Relaxed crystal structures

CaU2N4 (R-3m), relaxed in r2SCAN:
{"group": "R-3m", "cell": {"a": 3.626, "c": 26.064}, "sites": [["Ca", "3a", 0, 0, 0], ["U", "6c", 0, 0, 0.2254], ["N", "6c", 0, 0, 0.1349], ["N", "6c", 0, 0, 0.3936]]}

U4CN3 (Pm-3m), relaxed in r2SCAN:
{"group": "Pm-3m", "cell": {"a": 4.934}, "sites": [["U", "1a", 0, 0, 0], ["U", "3c", 0, 0.5, 0.5], ["C", "1b", 0.5, 0.5, 0.5], ["N", "3d", 0.5, 0, 0]]}

U5CN3 (R3m), relaxed in r2SCAN:
{"group": "R3m", "cell": {"a": 3.39, "c": 42.352}, "sites": [["U", "3a", 0, 0, 0], ["U", "3a", 0, 0, 0.4037], ["U", "3a", 0, 0, 0.8072], ["U", "3a", 0, 0, 0.2101], ["U", "3a", 0, 0, 0.6128], ["C", "3a", 0, 0, 0.7015], ["N", "3a", 0, 0, 0.1061], ["N", "3a", 0, 0, 0.5088], ["N", "3a", 0, 0, 0.9109]]}

U4C2N (R-3m), relaxed in r2SCAN:
{"group": "R-3m", "cell": {"a": 3.415, "c": 33.262}, "sites": [["N", "3a", 0, 0, 0], ["U", "6c", 0, 0, 0.3778], ["C", "6c", 0, 0, 0.7555], ["U", "6c", 0, 0, 0.1335]]}

U4C2N (R-3m), relaxed in r2SCAN:
{"group": "R-3m", "cell": {"a": 3.475, "c": 31.436}, "sites": [["N", "3a", 0, 0, 0], ["U", "6c", 0, 0, 0.7128], ["C", "6c", 0, 0, 0.4274], ["U", "6c", 0, 0, 0.1406]]}

U5CN3 (P3m1), relaxed in r2SCAN:
{"group": "P3m1", "cell": {"a": 3.44, "c": 13.368}, "sites": [["U", "1a", 0, 0, 0], ["U", "1b", "1/3", "2/3", 0.2241], ["U", "1c", "2/3", "1/3", 0.4422], ["U", "1a", 0, 0, 0.6596], ["U", "1b", "1/3", "2/3", 0.8795], ["C", "1c", "2/3", "1/3", 0.1099], ["N", "1a", 0, 0, 0.3352], ["N", "1b", "1/3", "2/3", 0.5508], ["N", "1c", "2/3", "1/3", 0.7717]]}

U4ON3 (Pm-3m), relaxed in r2SCAN:
{"group": "Pm-3m", "cell": {"a": 4.877}, "sites": [["U", "1a", 0, 0, 0], ["U", "3c", 0, 0.5, 0.5], ["O", "1b", 0.5, 0.5, 0.5], ["N", "3d", 0.5, 0, 0]]}

U5ON3 (P3m1), relaxed in r2SCAN:
{"group": "P3m1", "cell": {"a": 3.408, "c": 13.375}, "sites": [["U", "1a", 0, 0, 0], ["U", "1b", "1/3", "2/3", 0.2198], ["U", "1c", "2/3", "1/3", 0.4423], ["U", "1a", 0, 0, 0.66], ["U", "1b", "1/3", "2/3", 0.8823], ["N", "1c", "2/3", "1/3", 0.1079], ["O", "1a", 0, 0, 0.3326], ["N", "1b", "1/3", "2/3", 0.5496], ["N", "1c", "2/3", "1/3", 0.7733]]}

U5ON3 (P21/m), relaxed in r2SCAN:
{"group": "P2_1/m", "cell": {"a": 5.917, "b": 3.416, "c": 13.331, "beta": 89.97}, "sites": [["U", "2e", 0.2475, 0.25, 0.5006], ["U", "2e", 0.9181, 0.25, 0.7199], ["U", "2e", 0.5845, 0.25, 0.2793], ["U", "2e", 0.5838, 0.25, 0.9412], ["U", "2e", 0.9169, 0.25, 0.0589], ["O", "2e", 0.584, 0.25, 0.6089], ["N", "2e", 0.9169, 0.25, 0.3924], ["N", "2e", 0.2491, 0.25, 0.8322], ["N", "2e", 0.2488, 0.25, 0.1668]]}

U3ZrN4 (Pm-3m), relaxed in r2SCAN:
{"group": "Pm-3m", "cell": {"a": 4.814}, "sites": [["Zr", "1a", 0, 0, 0], ["U", "3c", 0, 0.5, 0.5], ["N", "1b", 0.5, 0.5, 0.5], ["N", "3d", 0.5, 0, 0]]}
